Relaxed structures from a DFT study of an adatom of Se on free-standing monolayer GeSe (puckered)

They can include metastable forms and reference structures, such as a clean host or a free molecule. Learned potentials proposed many of the starting structures, and made any amorphous part.

A slab (Ge50Se51), relaxed in HSE06:
101
Lattice="18.9911 0 0 0 23.0254 0 0 0 19" pbc="T T F"
Ge 15.284 4.478 7.137
Ge 18.899 4.478 7.137
Ge -0.001 9.143 7.145
Ge 7.597 9.124 7.142
Ge 15.194 9.143 7.146
Ge 3.759 4.504 7.213
Ge 11.433 4.504 7.214
Ge 7.596 4.551 7.225
Ge 3.786 9.148 7.155
Ge 11.407 9.148 7.156
Ge 0.002 13.772 7.18
Ge 3.804 13.792 7.183
Ge 7.597 13.822 7.193
Ge 11.39 13.792 7.184
Ge 15.191 13.772 7.18
Se 17.092 2.81 7.304
Se 1.9 7.432 7.301
Se 5.688 7.407 7.277
Se 9.506 7.407 7.278
Se 13.293 7.432 7.301
Se 17.092 7.421 7.26
Se 1.909 12.057 7.279
Se 5.708 12.081 7.296
Se 9.487 12.081 7.297
Se 13.284 12.057 7.28
Se 17.092 12.05 7.279
Ge 0.003 18.394 7.279
Ge 15.192 18.394 7.279
Ge 3.791 18.467 7.292
Ge 7.597 18.462 7.293
Ge 11.402 18.468 7.293
Ge 7.597 23.012 7.32
Ge 3.806 0.03 7.352
Ge 11.387 0.03 7.353
Ge 15.195 0.112 7.433
Ge 18.989 0.112 7.431
Se 1.865 2.757 7.375
Se 5.698 2.815 7.373
Se 9.495 2.815 7.374
Se 13.327 2.757 7.377
Se 1.89 16.703 7.383
Se 5.687 16.729 7.36
Se 9.507 16.73 7.361
Se 13.305 16.704 7.383
Se 17.092 16.672 7.367
Se 1.886 21.338 7.461
Se 5.692 21.29 7.451
Se 9.502 21.29 7.452
Se 13.307 21.338 7.462
Se 17.091 21.365 7.687
Se 15.21 5.129 9.619
Se 18.974 5.129 9.619
Se 0.002 9.739 9.605
Se 3.807 9.745 9.609
Se 7.597 9.724 9.594
Se 11.386 9.745 9.609
Se 15.192 9.739 9.605
Se 3.806 14.345 9.649
Se 11.389 14.346 9.65
Se 3.779 5.135 9.651
Se 11.413 5.136 9.651
Se 7.596 5.164 9.667
Ge 17.092 6.847 9.734
Ge 5.674 6.874 9.74
Ge 9.518 6.875 9.74
Ge 1.899 11.46 9.734
Ge 5.705 11.459 9.744
Ge 9.488 11.459 9.744
Ge 13.295 11.46 9.735
Ge 17.092 11.456 9.736
Se 0.003 14.308 9.651
Se 15.191 14.309 9.652
Se 7.597 14.389 9.652
Se 3.799 0.622 9.802
Se 7.596 0.567 9.768
Se 11.393 0.622 9.803
Ge 5.716 2.321 9.849
Ge 9.476 2.321 9.849
Ge 1.847 6.851 9.767
Ge 13.346 6.851 9.767
Ge 1.903 16.03 9.82
Ge 13.292 16.03 9.82
Ge 17.093 16.014 9.813
Ge 5.692 16.104 9.8
Ge 9.502 16.105 9.8
Se 0.039 18.905 9.801
Se 15.154 18.906 9.801
Se 3.783 18.987 9.75
Se 7.596 18.964 9.763
Se 11.41 18.987 9.752
Ge 17.092 20.332 9.835
Se 0.191 0.488 9.867
Se 15.002 0.488 9.869
Ge 1.897 2.411 9.859
Ge 13.295 2.411 9.861
Ge 5.702 20.706 9.895
Ge 9.491 20.705 9.896
Ge 1.929 20.785 9.914
Ge 13.264 20.785 9.914
Ge 17.092 0.86 11.263
Se 17.093 21.457 11.863

A slab (Ge50Se51, charge -1, net moment 1 μB), relaxed in r2SCAN+rVV10:
101
Lattice="18.8253 0 0 0 23.1651 0 0 0 19" pbc="T T F"
Ge 3.756 4.582 6.937
Ge 7.53 4.562 6.936
Ge 11.305 4.582 6.937
Ge 15.071 4.568 6.925
Ge 18.815 4.569 6.925
Ge 3.763 9.237 6.942
Ge 7.531 9.242 6.946
Ge 11.298 9.237 6.942
Ge 15.063 9.244 6.942
Ge 18.823 9.244 6.942
Ge 15.094 23.048 6.86
Ge 18.793 23.049 6.861
Ge 0.003 13.91 6.987
Ge 3.765 13.884 6.966
Ge 7.53 13.866 6.961
Ge 11.296 13.884 6.966
Ge 15.057 13.91 6.986
Ge 3.767 18.503 7.005
Ge 7.53 18.486 6.992
Ge 11.294 18.505 7.006
Se 16.943 21.397 7.02
Ge 3.717 23.058 6.965
Ge 7.531 23.106 6.971
Ge 11.343 23.058 6.967
Se 5.638 2.847 7.082
Se 9.423 2.848 7.082
Se 16.943 2.845 7.075
Se 1.883 2.865 7.074
Se 13.178 2.864 7.074
Se 1.877 7.514 7.07
Se 5.648 7.512 7.073
Se 9.413 7.511 7.073
Se 13.184 7.514 7.07
Se 16.943 7.518 7.071
Se 5.645 12.138 7.071
Se 9.416 12.138 7.07
Se 1.877 12.161 7.088
Se 13.183 12.161 7.088
Se 16.943 12.18 7.097
Se 1.884 16.79 7.11
Se 5.652 16.761 7.12
Se 9.409 16.762 7.121
Se 13.177 16.791 7.109
Se 16.943 16.791 7.128
Ge 15.08 18.554 7.065
Ge 18.807 18.554 7.065
Se 1.862 21.319 7.128
Se 13.199 21.319 7.131
Se 5.647 21.38 7.114
Se 9.413 21.379 7.115
Se 15.067 0.5 9.335
Se 18.819 0.501 9.336
Se 3.746 0.53 9.405
Se 11.315 0.53 9.407
Se 7.53 0.551 9.416
Se 3.761 5.19 9.387
Se 7.53 5.179 9.382
Se 11.3 5.189 9.387
Se 15.066 5.183 9.379
Se 18.82 5.183 9.379
Se 3.761 9.824 9.392
Se 7.531 9.828 9.396
Se 11.3 9.824 9.392
Se 15.064 9.834 9.394
Se 18.822 9.834 9.394
Se 3.77 14.44 9.416
Se 7.53 14.42 9.419
Se 11.291 14.44 9.416
Se 0.008 14.472 9.439
Se 15.053 14.473 9.438
Se 7.53 19.076 9.442
Ge 1.832 2.234 9.53
Ge 13.229 2.234 9.53
Ge 16.943 2.196 9.539
Ge 5.623 2.258 9.536
Ge 9.437 2.258 9.536
Ge 1.872 6.908 9.521
Ge 5.647 6.907 9.522
Ge 9.414 6.907 9.522
Ge 13.189 6.907 9.521
Ge 16.943 6.906 9.522
Ge 1.882 11.558 9.534
Ge 5.644 11.555 9.522
Ge 9.417 11.555 9.522
Ge 13.179 11.558 9.534
Ge 16.943 11.565 9.54
Se 0.044 18.969 9.542
Se 15.016 18.966 9.541
Se 3.776 19.074 9.461
Se 11.284 19.073 9.463
Ge 1.89 16.203 9.56
Ge 5.652 16.156 9.564
Ge 9.408 16.156 9.565
Ge 13.17 16.204 9.559
Ge 16.943 16.211 9.574
Ge 1.844 20.776 9.613
Ge 5.645 20.803 9.572
Ge 9.415 20.802 9.573
Ge 13.217 20.774 9.615
Ge 16.941 20.634 9.954
Se 16.935 21.094 12.14

A slab (Ge50Se51, charge -1, net moment 1 μB), relaxed in HSE06:
101
Lattice="18.9911 0 0 0 23.0254 0 0 0 19" pbc="T T F"
Ge 3.788 4.55 6.844
Ge 7.596 4.526 6.843
Ge 15.2 4.544 6.831
Ge 18.984 4.543 6.831
Ge 11.404 4.55 6.844
Ge 3.796 9.191 6.846
Ge 7.596 9.196 6.85
Ge 11.396 9.191 6.846
Ge 15.195 9.198 6.847
Ge 18.988 9.198 6.847
Ge 15.241 22.882 6.802
Ge 18.943 22.882 6.802
Ge 0.003 13.841 6.917
Ge 3.798 13.812 6.892
Ge 7.596 13.794 6.886
Ge 11.394 13.812 6.892
Ge 15.189 13.841 6.917
Ge 7.596 18.377 6.936
Ge 3.744 22.906 6.901
Ge 11.449 22.906 6.901
Ge 7.596 22.96 6.904
Se 1.899 2.834 6.973
Se 5.687 2.811 6.98
Se 9.506 2.811 6.979
Se 13.293 2.834 6.973
Se 17.092 2.821 6.96
Se 1.894 7.465 6.951
Se 5.698 7.463 6.953
Se 9.495 7.463 6.953
Se 13.299 7.465 6.95
Se 17.092 7.468 6.952
Se 1.893 12.087 6.982
Se 5.694 12.062 6.962
Se 9.498 12.062 6.962
Se 13.3 12.087 6.982
Se 17.092 12.108 6.993
Se 5.702 16.649 7.041
Se 9.491 16.649 7.041
Se 1.9 16.681 7.035
Se 13.293 16.681 7.035
Se 17.092 16.678 7.047
Ge 3.798 18.395 6.953
Ge 11.394 18.395 6.953
Ge 15.215 18.449 7.024
Ge 18.969 18.449 7.023
Se 5.695 21.23 7.035
Se 9.498 21.23 7.035
Se 17.092 21.228 6.981
Se 1.875 21.159 7.058
Se 13.318 21.159 7.058
Se 3.776 0.519 9.336
Se 7.596 0.54 9.346
Se 11.417 0.52 9.336
Se 15.2 0.503 9.264
Se 18.983 0.502 9.264
Se 7.596 5.143 9.285
Se 3.795 5.156 9.29
Se 11.397 5.157 9.29
Se 15.197 5.151 9.282
Se 18.987 5.151 9.282
Se 3.794 9.755 9.299
Se 7.596 9.759 9.301
Se 11.398 9.755 9.299
Se 15.196 9.764 9.301
Se 18.988 9.764 9.301
Se 3.807 14.329 9.348
Se 7.596 14.31 9.349
Se 11.385 14.329 9.348
Ge 1.847 2.232 9.433
Ge 5.671 2.249 9.437
Ge 9.521 2.249 9.436
Ge 13.345 2.232 9.432
Ge 17.092 2.205 9.426
Ge 1.889 6.877 9.402
Ge 5.697 6.875 9.403
Ge 9.495 6.876 9.403
Ge 13.303 6.877 9.402
Ge 17.092 6.876 9.404
Ge 1.899 11.491 9.426
Ge 5.693 11.489 9.412
Ge 9.499 11.489 9.412
Ge 13.294 11.491 9.426
Ge 17.092 11.497 9.433
Se 0.009 14.367 9.374
Se 15.183 14.366 9.375
Se 3.813 18.941 9.412
Se 7.596 18.949 9.389
Se 11.38 18.941 9.412
Ge 5.703 16.049 9.483
Ge 9.49 16.049 9.483
Ge 1.91 16.097 9.483
Ge 13.283 16.097 9.483
Ge 17.092 16.108 9.491
Se 0.054 18.812 9.507
Se 15.139 18.814 9.508
Ge 1.863 20.639 9.542
Ge 13.329 20.639 9.542
Ge 5.696 20.678 9.496
Ge 9.496 20.678 9.495
Ge 17.093 20.437 9.99
Se 17.097 20.8 12.198

A slab (Ge50Se51, charge -2), relaxed in r2SCAN+rVV10:
101
Lattice="18.8253 0 0 0 23.1651 0 0 0 19" pbc="T T F"
Se 16.943 21.38 6.777
Ge 15.119 23.055 6.977
Ge 18.767 23.055 6.977
Ge 15.159 4.471 7.141
Ge 18.727 4.471 7.141
Ge 7.53 4.59 7.246
Ge 3.733 23.055 7.21
Ge 7.531 23.097 7.227
Ge 11.328 23.055 7.21
Se 1.844 2.791 7.345
Se 13.217 2.791 7.346
Se 16.943 2.8 7.347
Se 5.634 2.871 7.342
Se 9.427 2.871 7.343
Ge 3.682 4.54 7.252
Ge 11.378 4.54 7.252
Ge 3.739 9.242 7.343
Ge 7.53 9.225 7.343
Ge 11.322 9.242 7.344
Ge 15.07 9.249 7.332
Ge 18.816 9.249 7.332
Ge 7.531 18.432 7.282
Ge 3.768 18.497 7.314
Ge 11.293 18.497 7.315
Se 1.89 21.311 7.335
Se 13.171 21.311 7.335
Se 16.943 7.531 7.418
Ge 3.752 13.906 7.378
Ge 7.531 13.889 7.377
Ge 11.308 13.906 7.378
Ge 15.068 13.934 7.398
Ge 18.818 13.934 7.398
Se 5.651 16.715 7.439
Se 9.41 16.715 7.439
Se 5.662 21.369 7.374
Se 9.399 21.369 7.374
Se 1.866 7.526 7.458
Se 5.63 7.511 7.453
Se 9.431 7.511 7.453
Se 13.195 7.526 7.458
Se 1.862 12.187 7.508
Se 5.635 12.161 7.49
Se 9.426 12.161 7.49
Se 13.199 12.187 7.509
Se 16.943 12.199 7.52
Se 1.859 16.825 7.484
Se 13.202 16.825 7.484
Se 16.943 16.874 7.534
Ge 15.084 18.642 7.456
Ge 18.802 18.642 7.457
Se 0.002 0.256 9.515
Se 15.06 0.257 9.515
Se 15.088 5.099 9.648
Se 18.799 5.099 9.648
Se 3.747 0.532 9.651
Se 11.313 0.532 9.651
Se 7.53 0.562 9.665
Se 3.727 5.118 9.71
Se 7.53 5.144 9.708
Se 11.334 5.118 9.71
Se 3.785 19.1 9.737
Se 7.53 19.066 9.718
Se 11.276 19.1 9.737
Ge 1.71 2.12 9.778
Ge 13.351 2.12 9.778
Ge 5.614 2.26 9.787
Ge 9.446 2.26 9.787
Se 3.752 9.826 9.794
Se 7.53 9.817 9.789
Se 11.309 9.826 9.795
Se 15.071 9.83 9.795
Se 18.815 9.83 9.795
Se -0.002 14.534 9.839
Se 3.755 14.494 9.817
Se 7.53 14.461 9.82
Se 11.306 14.494 9.817
Se 15.063 14.534 9.839
Ge 5.653 20.8 9.833
Ge 9.407 20.799 9.833
Ge 1.809 6.815 9.89
Ge 5.61 6.839 9.881
Ge 9.45 6.839 9.881
Ge 13.252 6.815 9.891
Ge 16.943 6.805 9.857
Ge 5.64 11.548 9.928
Ge 9.42 11.548 9.928
Ge 1.867 11.553 9.946
Ge 13.194 11.553 9.946
Ge 5.649 16.211 9.899
Ge 9.412 16.211 9.899
Ge 1.885 16.269 9.931
Ge 13.176 16.269 9.931
Se 0.02 19.16 9.907
Se 15.041 19.16 9.907
Ge 1.86 20.912 9.857
Ge 13.201 20.912 9.857
Ge 16.943 21.002 9.863
Ge 16.943 11.558 9.956
Ge 16.943 16.28 9.965
Ge 16.943 0.906 11.19
Se 16.943 21.894 12.223

A slab (Ge50Se51, charge -2), relaxed in r2SCAN+rVV10:
101
Lattice="18.8253 0 0 0 23.1651 0 0 0 19" pbc="T T F"
Ge 18.791 4.299 6.673
Se 1.909 2.713 6.802
Se 16.909 2.658 6.807
Ge 15.088 4.351 6.926
Ge 3.708 4.433 6.959
Ge 7.481 4.522 7.137
Ge 11.327 4.488 7.12
Ge 18.806 9.135 7.165
Ge 3.685 9.172 7.2
Ge 7.504 9.233 7.181
Ge 11.309 9.215 7.173
Ge 15.079 9.171 7.17
Ge 15.058 13.898 7.246
Ge 7.501 23.025 7.19
Ge 11.235 23.017 7.159
Ge 18.736 0.339 7.315
Se 13.142 2.714 7.251
Se 5.64 2.769 7.293
Se 9.389 2.832 7.269
Se 1.839 7.412 7.339
Se 16.931 7.426 7.275
Se 5.619 7.511 7.278
Se 9.401 7.51 7.274
Se 13.178 7.482 7.277
Ge 3.723 13.883 7.263
Ge 7.493 13.905 7.27
Ge 11.297 13.912 7.256
Ge 18.8 13.897 7.261
Se 9.388 16.772 7.347
Ge 7.483 18.505 7.268
Ge 3.71 18.568 7.292
Ge 11.286 18.562 7.286
Ge 15.067 18.623 7.29
Ge 18.814 18.605 7.301
Se 9.354 21.272 7.339
Se 13.139 21.363 7.293
Ge 3.716 0.081 7.427
Ge 15.048 0.101 7.377
Se 1.842 12.158 7.377
Se 5.609 12.152 7.378
Se 9.399 12.192 7.373
Se 13.177 12.167 7.367
Se 16.929 12.164 7.37
Se 1.839 16.827 7.421
Se 5.565 16.797 7.394
Se 13.209 16.857 7.392
Se 16.937 16.866 7.419
Se 5.598 21.377 7.384
Se 16.968 21.587 7.377
Se 1.809 21.604 7.466
Se 18.771 4.803 9.245
Se 15.068 4.967 9.43
Se 3.737 5.04 9.481
Se 7.551 0.514 9.627
Se 11.224 0.479 9.598
Se 11.297 5.138 9.563
Se 7.512 5.177 9.577
Se 7.514 9.798 9.64
Se 11.292 9.795 9.63
Se 15.06 9.767 9.628
Se 18.793 9.761 9.617
Ge 9.414 2.228 9.724
Ge 1.773 6.585 9.745
Ge 16.973 6.581 9.67
Ge 5.56 6.824 9.709
Ge 13.265 6.751 9.703
Ge 9.422 6.872 9.713
Se 3.717 9.768 9.654
Se 3.716 14.461 9.709
Se 7.496 14.488 9.71
Se 11.302 14.508 9.695
Se 15.057 14.49 9.69
Se 18.792 14.485 9.711
Se 7.49 19.026 9.715
Se 11.295 19.087 9.721
Se 3.71 19.163 9.733
Se 18.801 19.2 9.728
Se 15.074 19.252 9.72
Se 15.011 0.485 9.792
Se 0.024 0.796 9.783
Ge 13.195 2.147 9.763
Ge 5.687 2.242 9.791
Ge 1.83 11.488 9.808
Ge 5.602 11.5 9.808
Ge 9.406 11.521 9.802
Ge 13.191 11.502 9.796
Ge 16.933 11.49 9.801
Ge 5.596 16.205 9.835
Ge 9.395 16.241 9.792
Ge 13.185 16.24 9.826
Ge 16.926 16.232 9.849
Ge 5.637 20.834 9.831
Ge 9.385 20.757 9.806
Ge 13.178 20.987 9.763
Ge 16.941 21.006 9.808
Se 3.861 0.51 9.905
Ge 1.848 16.211 9.855
Ge 1.85 20.945 9.877
Ge 1.955 2.381 9.984
Ge 17.823 2.762 11.036
Se 1.005 2.719 12.327

A slab (Ge50Se51, charge -2), relaxed in HSE06:
101
Lattice="18.9911 0 0 0 23.0254 0 0 0 19" pbc="T T F"
Ge 18.98 4.244 6.664
Se 17.078 2.612 6.757
Se 1.947 2.656 6.804
Ge 15.241 4.3 6.877
Ge 3.761 4.378 6.914
Ge 11.456 4.433 7.07
Ge 7.571 4.473 7.078
Ge 0 9.089 7.1
Ge 3.743 9.125 7.13
Ge 15.234 9.122 7.105
Ge 7.596 9.184 7.109
Ge 11.429 9.168 7.104
Ge 7.587 22.869 7.144
Ge 11.357 22.859 7.112
Se 5.715 2.717 7.231
Se 13.285 2.653 7.209
Se 9.496 2.782 7.205
Se 13.314 7.434 7.197
Se 17.103 7.376 7.203
Se 5.693 7.461 7.191
Se 9.509 7.458 7.189
Ge 3.779 13.814 7.198
Ge 7.584 13.84 7.202
Ge 11.417 13.847 7.189
Ge 15.211 13.831 7.184
Ge 18.987 13.827 7.198
Ge 7.571 18.398 7.213
Ge 3.766 18.458 7.241
Ge 11.409 18.457 7.235
Ge 15.221 18.515 7.241
Se 13.274 21.2 7.216
Ge 15.209 0.072 7.346
Ge 18.929 0.314 7.29
Se 1.877 7.365 7.253
Se 1.879 12.086 7.286
Se 5.681 12.081 7.283
Se 9.505 12.122 7.281
Se 13.314 12.098 7.276
Se 17.099 12.093 7.279
Se 1.877 16.715 7.342
Se 5.634 16.684 7.307
Se 9.491 16.66 7.256
Se 13.35 16.747 7.309
Se 17.109 16.756 7.344
Ge 0.01 18.498 7.261
Se 9.46 21.112 7.265
Se 5.674 21.216 7.316
Se 17.143 21.419 7.326
Ge 3.766 0.066 7.386
Se 1.85 21.44 7.412
Se 18.96 4.769 9.224
Se 15.22 4.936 9.369
Se 3.796 5.009 9.416
Se 7.602 5.135 9.511
Se 11.419 5.096 9.502
Se 18.981 9.707 9.548
Se 11.332 0.437 9.557
Se 7.638 0.478 9.584
Ge 17.135 6.553 9.601
Ge 13.399 6.718 9.621
Ge 5.639 6.791 9.621
Ge 9.528 6.833 9.626
Se 3.776 9.712 9.58
Se 7.603 9.741 9.565
Se 11.41 9.739 9.558
Se 15.211 9.715 9.558
Se 3.772 14.362 9.648
Se 7.584 14.395 9.643
Se 11.423 14.417 9.63
Se 15.211 14.394 9.631
Ge 13.319 2.089 9.716
Ge 5.757 2.209 9.73
Ge 9.511 2.197 9.661
Ge 1.82 6.563 9.659
Ge 1.871 11.433 9.717
Ge 5.676 11.447 9.713
Ge 17.104 11.437 9.71
Ge 9.509 11.467 9.709
Ge 13.325 11.451 9.705
Se 18.979 14.386 9.651
Ge 5.67 16.111 9.75
Ge 13.32 16.149 9.744
Ge 9.5 16.158 9.703
Se 7.578 18.88 9.666
Se 11.406 18.934 9.674
Se 3.772 19.015 9.69
Se 0.004 19.053 9.697
Se 15.225 19.108 9.679
Ge 9.492 20.609 9.735
Ge 13.324 20.861 9.693
Se 15.112 0.378 9.777
Se 0.057 0.737 9.772
Ge 1.888 16.113 9.777
Ge 17.098 16.134 9.773
Ge 5.709 20.696 9.765
Ge 1.899 20.797 9.825
Ge 17.109 20.854 9.76
Se 3.923 0.473 9.865
Ge 1.978 2.343 9.985
Ge 18.016 2.704 11.023
Se 1.012 2.651 12.336

A slab (Ge50Se51, charge +2), relaxed in HSE06:
101
Lattice="18.9911 0 0 0 23.0254 0 0 0 19" pbc="T T F"
Ge 3.794 13.673 7.201
Ge 7.596 13.67 7.184
Ge 11.398 13.673 7.2
Ge 15.195 13.692 7.245
Ge 18.989 13.692 7.245
Ge 0.005 18.318 7.171
Ge 15.187 18.319 7.174
Ge 3.799 18.41 7.178
Ge 7.596 18.416 7.152
Ge 11.393 18.41 7.178
Ge 7.597 0.128 7.342
Se 1.905 16.637 7.304
Se 13.287 16.638 7.303
Se 17.091 16.594 7.288
Se 5.699 16.675 7.276
Se 9.494 16.676 7.276
Ge 3.775 0.125 7.375
Ge 11.418 0.125 7.377
Ge 7.597 9.161 7.431
Se 5.689 11.935 7.362
Se 9.503 11.935 7.362
Se 1.892 11.953 7.403
Se 13.301 11.953 7.402
Se 17.092 11.972 7.436
Se 1.884 21.373 7.428
Se 5.674 21.422 7.358
Se 9.519 21.422 7.358
Se 13.309 21.374 7.429
Ge 0.007 0.098 7.476
Ge 15.186 0.099 7.477
Se 5.67 2.917 7.534
Se 9.524 2.916 7.536
Ge 7.597 4.644 7.455
Ge 3.78 4.682 7.536
Ge 11.414 4.681 7.536
Ge 3.762 9.123 7.457
Ge 11.431 9.123 7.457
Ge 15.213 9.068 7.479
Ge 18.972 9.067 7.48
Se 1.794 2.995 7.595
Se 13.399 2.993 7.596
Se 1.847 7.342 7.644
Se 13.346 7.344 7.645
Se 5.679 7.431 7.568
Se 9.514 7.431 7.569
Se 17.092 3.132 7.703
Se 17.092 7.276 7.703
Se 17.092 21.369 7.665
Ge 15.265 4.72 7.813
Ge 18.919 4.72 7.814
Se 7.596 14.334 9.628
Se 3.808 18.983 9.644
Se 7.596 19.022 9.62
Se 11.385 18.983 9.644
Se 0.013 14.331 9.698
Se 3.821 14.332 9.652
Se 11.371 14.332 9.651
Se 15.179 14.331 9.697
Ge 5.71 16.084 9.732
Ge 9.482 16.084 9.732
Se 0.049 18.85 9.705
Se 15.144 18.85 9.708
Se 7.596 0.563 9.832
Ge 1.926 16.046 9.767
Ge 13.266 16.045 9.766
Ge 17.092 16.045 9.764
Ge 17.092 20.27 9.788
Ge 5.696 20.744 9.787
Ge 9.497 20.744 9.787
Se 0.185 0.476 9.925
Se 15.009 0.473 9.926
Se 3.776 0.631 9.859
Se 11.417 0.629 9.861
Se 7.597 5.164 9.93
Se -0.001 9.767 9.902
Se 3.796 9.772 9.889
Se 7.596 9.772 9.872
Se 11.397 9.773 9.889
Se 15.194 9.768 9.902
Ge 1.9 11.508 9.899
Ge 5.698 11.509 9.865
Ge 9.494 11.51 9.865
Ge 13.293 11.509 9.898
Ge 17.092 11.507 9.928
Ge 1.927 20.738 9.87
Ge 13.266 20.738 9.872
Ge 5.713 2.321 9.99
Ge 9.481 2.319 9.991
Se 3.805 5.164 10.011
Se 11.389 5.163 10.011
Ge 1.884 2.388 10.058
Ge 13.31 2.386 10.059
Ge 5.71 6.904 10.054
Ge 9.485 6.904 10.055
Se 0.01 5.228 10.246
Se 15.183 5.227 10.246
Ge 1.936 6.943 10.162
Ge 13.257 6.942 10.163
Ge 17.092 6.966 10.231
Ge 17.093 0.743 11.384
Se 17.096 21.322 11.848

A slab (Ge50Se51, charge +2), relaxed in HSE06:
101
Lattice="18.9911 0 0 0 23.0254 0 0 0 19" pbc="T T F"
Ge 0.059 18.2 7.507
Ge 11.333 0.016 7.619
Ge 15.098 0.145 7.629
Ge 11.338 4.622 7.614
Ge 15.129 4.666 7.629
Ge 3.824 18.318 7.618
Ge 0.06 23.009 7.589
Ge 7.593 23.018 7.648
Ge 3.845 0.105 7.72
Se 13.253 2.889 7.693
Ge 7.614 4.625 7.681
Ge 18.976 4.657 7.709
Ge 0.012 9.135 7.707
Ge 3.795 9.106 7.703
Ge 7.541 9.103 7.7
Ge 11.375 9.189 7.684
Ge 15.179 9.176 7.673
Ge 0.011 13.682 7.665
Ge 3.823 13.716 7.688
Ge 7.614 13.746 7.697
Ge 11.384 13.714 7.692
Ge 15.198 13.688 7.676
Ge 15.233 18.35 7.704
Ge 7.617 18.407 7.685
Ge 11.439 18.45 7.72
Se 13.312 21.359 7.746
Se 17.122 21.361 7.69
Se 5.713 2.879 7.774
Se 9.478 2.859 7.773
Se 17.055 2.939 7.755
Ge 3.787 4.559 7.759
Se 5.648 7.312 7.835
Se 9.473 7.435 7.762
Se 13.271 7.447 7.769
Se 17.078 7.425 7.791
Se 1.92 11.98 7.819
Se 13.278 11.985 7.821
Se 17.096 11.96 7.814
Se 1.939 16.534 7.756
Se 5.727 16.637 7.814
Se 17.091 16.589 7.802
Se 5.664 21.333 7.828
Se 9.484 21.266 7.761
Se 1.939 21.358 7.806
Se 1.824 2.818 7.888
Se 1.907 7.381 7.853
Se 5.729 12.014 7.853
Se 9.488 11.99 7.859
Se 9.55 16.725 7.864
Se 13.345 16.701 7.919
Ge 17.27 20.402 9.851
Se 0.106 18.867 10.004
Se 7.623 0.548 10.114
Se 11.38 0.55 10.087
Se 18.819 0.634 10.078
Se 15.103 0.685 10.061
Se 15.149 5.144 10.109
Se 11.377 5.151 10.086
Se 15.178 9.695 10.149
Se 0.013 14.265 10.132
Se 15.209 14.267 10.148
Se 3.802 18.942 10.081
Se 7.6 19.006 10.141
Se 3.853 0.715 10.197
Ge 9.492 2.287 10.236
Ge 5.826 2.362 10.247
Ge 13.183 2.383 10.162
Ge 16.89 2.488 10.198
Se 7.619 5.141 10.164
Se 18.94 5.167 10.171
Ge 9.51 6.904 10.23
Ge 13.25 6.894 10.229
Se 7.573 9.647 10.171
Se 0.006 9.678 10.171
Se 3.809 9.698 10.159
Se 11.382 9.687 10.166
Se 3.822 14.31 10.152
Se 11.408 14.33 10.156
Se 7.629 14.371 10.152
Ge 1.916 15.989 10.241
Se 11.464 19.106 10.163
Se 15.292 19.128 10.229
Ge 1.975 20.689 10.246
Ge 9.482 20.776 10.238
Ge 13.261 20.924 10.221
Ge 2.183 2.609 10.339
Se 3.749 5.002 10.263
Ge 1.873 6.847 10.318
Ge 5.716 6.814 10.289
Ge 17.031 6.909 10.256
Ge 1.907 11.42 10.286
Ge 5.706 11.416 10.312
Ge 9.472 11.392 10.318
Ge 13.282 11.425 10.289
Ge 17.09 11.411 10.285
Ge 17.112 15.972 10.282
Ge 5.714 16.072 10.283
Ge 9.525 16.091 10.317
Ge 5.695 20.701 10.277
Ge 13.324 15.995 10.361
Se 17.89 22.017 11.493

A slab (Ge50Se51, charge +1, net moment 1 μB), relaxed in HSE06:
101
Lattice="18.9911 0 0 0 23.0254 0 0 0 19" pbc="T T F"
Ge 3.822 4.532 7.12
Ge 7.597 4.502 7.133
Ge 11.371 4.533 7.12
Ge 0.001 4.552 7.136
Ge 15.192 4.553 7.137
Se 5.703 7.446 7.14
Se 9.491 7.446 7.141
Ge 0.001 9.171 7.085
Ge 3.802 9.179 7.082
Ge 7.597 9.19 7.087
Ge 11.392 9.179 7.083
Ge 15.193 9.172 7.086
Se 1.903 7.438 7.159
Se 13.29 7.438 7.16
Se 17.092 7.432 7.167
Ge 0.01 13.8 7.245
Ge 3.815 13.8 7.242
Ge 7.597 13.807 7.242
Ge 11.38 13.799 7.241
Ge 15.184 13.799 7.244
Se 1.907 2.818 7.261
Se 5.699 2.776 7.323
Se 9.494 2.777 7.323
Se 13.286 2.819 7.26
Se 17.092 2.825 7.316
Se 1.915 12.064 7.262
Se 5.71 12.061 7.275
Se 9.484 12.061 7.275
Se 13.279 12.063 7.263
Se 17.093 12.069 7.258
Se 13.273 16.641 7.448
Se 17.094 16.598 7.419
Ge 0.009 18.334 7.358
Ge 15.186 18.333 7.353
Ge 3.778 22.969 7.388
Ge 7.597 22.951 7.368
Ge 11.416 22.968 7.388
Se 1.921 16.641 7.454
Se 5.696 16.724 7.501
Se 9.498 16.725 7.499
Ge 3.788 18.438 7.457
Ge 11.406 18.438 7.453
Ge 7.597 18.465 7.467
Se 5.682 21.228 7.529
Se 9.513 21.228 7.528
Ge 15.199 23.011 7.488
Ge 18.985 23.01 7.488
Se 1.864 21.259 7.604
Se 13.33 21.259 7.603
Se 17.092 21.268 7.783
Se 0.012 5.176 9.591
Se 3.808 5.183 9.569
Se 7.597 5.187 9.57
Se 11.385 5.183 9.569
Se 15.182 5.176 9.591
Ge 1.913 6.917 9.625
Ge 5.704 6.922 9.603
Ge 9.49 6.922 9.604
Ge 13.28 6.917 9.626
Ge 17.092 6.908 9.634
Se 0.003 9.707 9.562
Se 3.804 9.698 9.565
Se 7.597 9.689 9.575
Se 11.389 9.698 9.567
Se 15.191 9.707 9.563
Ge 1.906 11.433 9.705
Ge 5.702 11.425 9.717
Ge 9.492 11.425 9.717
Ge 13.288 11.433 9.706
Ge 17.093 11.438 9.701
Se 0.011 14.252 9.73
Se 3.816 14.27 9.728
Se 7.598 14.299 9.726
Se 11.379 14.272 9.727
Se 15.183 14.253 9.729
Se 3.788 0.62 9.81
Se 7.597 0.573 9.801
Se 11.405 0.62 9.81
Ge 5.705 2.324 9.814
Ge 9.488 2.324 9.814
Ge 1.928 2.426 9.758
Ge 13.265 2.427 9.757
Ge 17.092 2.439 9.816
Se 0.036 0.728 9.868
Se 15.157 0.729 9.868
Ge 1.913 15.98 9.901
Ge 5.699 16.02 9.93
Ge 9.495 16.022 9.928
Ge 13.282 15.982 9.896
Ge 17.092 15.974 9.881
Se 0.029 18.793 9.859
Se 15.166 18.79 9.854
Se 3.771 18.955 9.927
Se 7.597 18.977 9.932
Se 11.423 18.953 9.924
Ge 17.092 20.3 10.034
Ge 5.679 20.705 10.005
Ge 9.516 20.704 10.004
Ge 1.847 20.667 10.067
Ge 13.349 20.664 10.066
Se 17.085 21.419 11.918
